Tetragonal BeAg2TiSe4 from first principles

This crystal was modelled from BeAg2SnS4 (I-42m; itself a constructed crystal) by replacing Sn by Ti, then replacing S by Se.

r2SCAN: meta-GGA DFT (our DFT code), gave the structure
HSE06: hybrid DFT (VASP), at the r2SCAN geometry
PBEsol: plane-wave DFT (our DFT code), relaxed for itself

Computing times, on virtual CPUs of a shared AMD EPYC server
Method | k-points | One run
r2SCAN (our DFT code) | 6×6×6 | 89 s on 1 CPU
PBEsol (our DFT code) | 6×6×6 | 46 s on 1 CPU
r2SCAN+D3(BJ) (our DFT code) | 6×6×6 | 57 s on 1 CPU
MGGAC (VASP) | 6×6×6 | not given
HSE06 (VASP) | 3×3×3 | not given
DD-RSH-CAM (VASP) | 3×3×3 | not given
PBEsol+DMFT (w2dynamics) | 6×6×6 | not given
One run is the wall time to compute the 8-atom cell from scratch, at fixed geometry with those k-points, plus any analysis of its bands, orbitals and charges, which differs between methods. One run of DD-RSH-CAM (VASP) leaves out the run for its permittivity. DMFT's k-points and times are for primitive cells, which can have fewer atoms, and one run covers its bands and all the iterations of its loop.

The crystal is tetragonal (I-42m). Its primitive cell in JSON:
{"lattice_angstrom": [[0.0, 0.0, 5.561], [-5.561, 0.0, 0.0], [2.7805, -6.0519, 2.7805]], "species": ["Be", "Se", "Se", "Se", "Se", "Ag", "Ag", "Ti"], "fractional": [[0.0, 0.0, 0.0], [0.3438, 0.6562, 0.7898], [0.1336, 0.3438, 0.2102], [0.8664, 0.1336, 0.7898], [0.6562, 0.8664, 0.2102], [0.25, 0.25, 0.5], [0.75, 0.75, 0.5], [0.5, 0.5, 0.0]]}

Property | Method and value
Band gap (eV) | r2SCAN gives 0.87, HSE06 gives 1.59, PBEsol gives 0.64
Formation energy (eV/atom) | r2SCAN gives −0.665, PBEsol gives −0.507
Volume per atom (Å³) | r2SCAN gives 23.39, PBEsol gives 22.61
Bulk modulus (GPa) | PBEsol gives 65
Harmonic-mean electron mass (m_e) | r2SCAN gives 2.326, PBEsol gives 2.301
Harmonic-mean hole mass (m_e) | r2SCAN gives 1.82, PBEsol gives 2.24

In r2SCAN the gap is indirect; the valence edge is mainly Se p; the conduction edge is mainly Ti d. PBEsol+U in the program VASP disagrees on the harmonic-mean electron mass, giving 2.986 m_e. Dynamical mean-field theory (PBEsol+DMFT in w2dynamics; U = 3.7 eV and J = 0.57 eV on Ti d; a static U of 3 eV on Se p) describes the paramagnet at 600 K. Such results depend on U and J, and a gap is typically 0.6 eV off. The paramagnet is an insulator, whose states are 9% Ti d just below the gap and 81% just above. It has a gap of about 0.7 eV and no large unscreened d moment.

At 0 K, r2SCAN finds no imaginary vibration at the zone centre.